Relaxed crystal structures

InZrTaN4 (R3m), relaxed in r2SCAN:
{"group": "R3m", "cell": {"a": 3.427, "c": 27.811}, "sites": [["In", "3a", 0, 0, 0], ["Zr", "3a", 0, 0, 0.2213], ["Ta", "3a", 0, 0, 0.4407], ["N", "3a", 0, 0, 0.3627], ["N", "3a", 0, 0, 0.5122], ["N", "3a", 0, 0, 0.7696], ["N", "3a", 0, 0, 0.923]]}

InZrTaN4 (P4122), relaxed in r2SCAN:
{"group": "P4_122", "cell": {"a": 6.399, "c": 9.033}, "sites": [["Zr", "4a", 0, 0.2568, 0], ["Ta", "4b", 0.5, 0.2535, 0], ["In", "4c", 0.2483, 0.2483, 0.375], ["N", "8d", -0.0336, 0.2611, 0.2436], ["N", "8d", 0.5188, 0.2606, 0.2316]]}

InZrTaN4 (Pnma), relaxed in r2SCAN:
{"group": "Pnma", "cell": {"a": 9.922, "b": 3.108, "c": 10.928}, "sites": [["Zr", "4c", 0.7496, 0.25, 0.6395], ["In", "4c", 0.4121, 0.25, 0.1058], ["Ta", "4c", 0.4437, 0.25, 0.6272], ["N", "4c", 0.1706, 0.25, 0.1947], ["N", "4c", 0.1335, 0.25, 0.4546], ["N", "4c", 0.5756, 0.25, 0.7616], ["N", "4c", 0.4097, 0.25, 0.4364]]}

InZrTaN4 (P41), relaxed in r2SCAN:
{"group": "P4_1", "cell": {"a": 6.401, "c": 9.042}, "sites": [["In", "4a", 0.2475, 0.2488, 0], ["Zr", "4a", 0.0034, 0.2567, 0.6295], ["Ta", "4a", 0.2538, 0.4914, 0.3779], ["N", "4a", 0.0322, 0.7403, 0.3672], ["N", "4a", 0.035, 0.2617, 0.3799], ["N", "4a", 0.259, 0.4841, 0.6042], ["N", "4a", 0.2616, 0.521, 0.1407]]}

InZrTaN4 (Pnma), relaxed in r2SCAN:
{"group": "Pnma", "cell": {"a": 10.591, "b": 6.54, "c": 5.419}, "sites": [["Zr", "4a", 0, 0, 0], ["Ta", "4c", 0.2923, 0.25, 0.9661], ["In", "4c", 0.1013, 0.25, 0.4667], ["N", "4c", 0.1073, 0.25, 0.8493], ["N", "4c", 0.4188, 0.25, 0.2526], ["N", "8d", 0.1566, -0.0196, 0.2695]]}

GaZrTaN4 (Pnma), no spin, relaxed in r2SCAN:
{"group": "Pnma", "cell": {"a": 10.54, "b": 6.296, "c": 5.135}, "sites": [["Zr", "4a", 0, 0, 0], ["Ta", "4c", 0.2843, 0.25, 0.9675], ["Ga", "4c", 0.0994, 0.25, 0.4463], ["N", "4c", 0.1008, 0.25, 0.8078], ["N", "4c", 0.4297, 0.25, 0.2317], ["N", "8d", 0.1687, 0.0044, 0.2625]]}

ScZrTaN4 (P4122), no spin, relaxed in r2SCAN:
{"group": "P4_122", "cell": {"a": 6.36, "c": 8.967}, "sites": [["Zr", "4a", 0, 0.256, 0], ["Ta", "4b", 0.5, 0.2516, 0], ["Sc", "4c", 0.2498, 0.2498, 0.375], ["N", "8d", -0.0297, 0.2607, 0.2457], ["N", "8d", 0.5156, 0.26, 0.2335]]}

InZrTaN4 (C2/m), relaxed in r2SCAN:
{"group": "C2/m", "cell": {"a": 11.044, "b": 19.13, "c": 6.413, "beta": 125.02}, "sites": [["Ta", "4g", 0, 0.166, 0], ["Ta", "8j", 0.25, 0.083, 0.0028], ["Zr", "4e", 0.25, 0.25, 0], ["Zr", "2b", 0, 0.5, 0], ["Zr", "2d", 0, 0.5, 0.5], ["Zr", "4h", 0, 0.1637, 0.5], ["In", "4i", 0.1239, 0, 0.3733], ["In", "8j", 0.1242, 0.3333, 0.3715], ["N", "8j", 0.9828, 0.0902, 0.2215], ["N", "8j", 0.9929, 0.2391, 0.2329], ["N", "8j", 0.9789, 0.4225, 0.2295], ["N", "4i", 0.2579, 0, 0.2284], ["N", "8j", 0.2588, 0.3383, 0.2279], ["N", "4i", 0.2548, 0, 0.789], ["N", "8j", 0.2667, 0.3369, 0.788]]}
